Relaxed crystal structures

ScZrF7 (P-421m), relaxed in r2SCAN:
{"group": "P-42_1m", "cell": {"a": 5.715, "c": 7.709}, "sites": [["Sc", "2c", 0, 0.5, 0.2344], ["Zr", "2c", 0, 0.5, 0.7689], ["F", "2c", 0, 0.5, 0.5013], ["F", "4e", 0.1402, 0.6402, -0.0015], ["F", "4e", 0.2554, 0.7554, 0.2841], ["F", "4e", 0.2541, 0.7541, 0.7136]]}

LuZrF7 (P-421m), relaxed in r2SCAN:
{"group": "P-42_1m", "cell": {"a": 5.858, "c": 7.905}, "sites": [["Lu", "2c", 0, 0.5, 0.2288], ["Zr", "2c", 0, 0.5, 0.7636], ["F", "2c", 0, 0.5, 0.5042], ["F", "4e", 0.1397, 0.6397, -0.0134], ["F", "4e", 0.2596, 0.7596, 0.276], ["F", "4e", 0.2471, 0.7471, 0.7055]]}

LuZrF7 (P21212), relaxed in r2SCAN:
{"group": "P2_12_12", "cell": {"a": 5.414, "b": 6.083, "c": 7.804}, "sites": [["Lu", "2a", 0, 0, 0.231], ["Zr", "2a", 0, 0, 0.7718], ["F", "2a", 0, 0, 0.5078], ["F", "4c", 0.182, 0.7085, 0.7234], ["F", "4c", 0.1979, 0.6944, 0.2745], ["F", "4c", 0.2121, 0.9444, 0.9914]]}

ScZrF7 (P21212), relaxed in r2SCAN:
{"group": "P2_12_12", "cell": {"a": 5.298, "b": 5.921, "c": 7.601}, "sites": [["Sc", "2a", 0, 0, 0.2322], ["Zr", "2a", 0, 0, 0.7731], ["F", "2a", 0, 0, 0.5018], ["F", "4c", 0.1917, 0.7035, 0.7242], ["F", "4c", 0.1931, 0.7021, 0.2759], ["F", "4c", 0.2142, 0.9483, 0.9995]]}

ScZrF7 (P42nm), relaxed in r2SCAN:
{"group": "P4_2nm", "cell": {"a": 5.72, "c": 7.637}, "sites": [["Sc", "2a", 0, 0, 0], ["Zr", "2a", 0, 0, 0.4531], ["F", "2a", 0, 0, 0.7247], ["F", "4c", 0.1441, 0.1441, 0.2276], ["F", "4c", 0.2508, 0.2508, 0.5252], ["F", "4c", 0.2514, 0.2514, 0.9283]]}

ScZrF7 (P1), relaxed in r2SCAN:
{"group": "P1", "cell": {"a": 5.549, "b": 5.528, "c": 7.898, "alpha": 81.96, "beta": 97.76, "gamma": 90.66}, "sites": [["Sc", "1a", 0.024, 0.024, 0], ["Sc", "1a", 0.5906, 0.3999, 0.4791], ["Zr", "1a", 0.4759, 0.4899, -0.0413], ["Zr", "1a", 0.1061, 0.8858, 0.529], ["F", "1a", 0.3555, 0.1615, 0.0931], ["F", "1a", 0.1517, 0.3598, 0.834], ["F", "1a", 0.7222, 0.7774, -0.0213], ["F", "1a", 0.2227, 0.7074, 0.0322], ["F", "1a", 0.7967, 0.2833, 1.0373], ["F", "1a", 0.3752, 0.7682, 0.7326], ["F", "1a", 0.266, 0.5822, 0.4629], ["F", "1a", 0.896, 0.2085, 0.4682], ["F", "1a", 0.3907, 0.098, 0.465], ["F", "1a", 0.7926, 0.6934, 0.5193], ["F", "1a", 1.0187, -0.0755, 0.2642], ["F", "1a", 0.9783, 0.9549, 0.7492], ["F", "1a", 0.5704, 0.5029, 0.2307], ["F", "1a", 0.5863, 0.3539, 0.7389]]}

LuZrF7 (P-1), relaxed in r2SCAN:
{"group": "P-1", "cell": {"a": 5.681, "b": 5.825, "c": 8.037, "alpha": 96.12, "beta": 103.05, "gamma": 90.46}, "sites": [["Lu", "2i", 0.1695, 0.2193, 0.2684], ["Zr", "2i", 0.3478, 0.3065, 0.8099], ["F", "2i", 0.0348, 0.4736, 0.7143], ["F", "2i", 0.1421, 0.9919, 0.7477], ["F", "2i", 0.1659, 0.2563, 0.0046], ["F", "2i", 0.2698, 0.2172, 0.5351], ["F", "2i", 0.3636, 0.6507, 0.9723], ["F", "2i", 0.3948, 0.9347, 0.2312], ["F", "2i", 0.4632, 0.4642, 0.2924]]}

InZrF7 (P42nm), relaxed in r2SCAN:
{"group": "P4_2nm", "cell": {"a": 5.786, "c": 7.733}, "sites": [["In", "2a", 0, 0, 0], ["Zr", "2a", 0, 0, 0.455], ["F", "2a", 0, 0, 0.7245], ["F", "4c", 0.1443, 0.1443, 0.2342], ["F", "4c", 0.2468, 0.2468, 0.5296], ["F", "4c", 0.2543, 0.2543, 0.9308]]}

ScZrF7 (Cmmm), relaxed in r2SCAN:
{"group": "Cmmm", "cell": {"a": 8.076, "b": 8.128, "c": 7.643}, "sites": [["Sc", "4k", 0, 0, 0.276], ["Zr", "4l", 0, 0.5, 0.2284], ["F", "2a", 0, 0, 0], ["F", "2c", 0.5, 0, 0.5], ["F", "4g", 0.3554, 0, 0], ["F", "4j", 0, 0.1437, 0.5], ["F", "8n", 0, 0.2547, 0.2008], ["F", "8o", 0.2522, 0, 0.2988]]}

YZrF7 (P42nm), relaxed in r2SCAN:
{"group": "P4_2nm", "cell": {"a": 5.933, "c": 7.916}, "sites": [["Y", "2a", 0, 0, 0], ["Zr", "2a", 0, 0, 0.4558], ["F", "2a", 0, 0, 0.7179], ["F", "4c", 0.1423, 0.1423, 0.2397], ["F", "4c", 0.24, 0.24, 0.5303], ["F", "4c", 0.2599, 0.2599, 0.9351]]}

ScZrF7 (P42nm), relaxed in PBEsol:
{"group": "P4_2nm", "cell": {"a": 5.714, "c": 7.618}, "sites": [["Sc", "2a", 0, 0, 0], ["Zr", "2a", 0, 0, 0.4524], ["F", "2a", 0, 0, 0.7241], ["F", "4c", 0.1437, 0.1437, 0.227], ["F", "4c", 0.2509, 0.2509, 0.5236], ["F", "4c", 0.2517, 0.2517, 0.929]]}
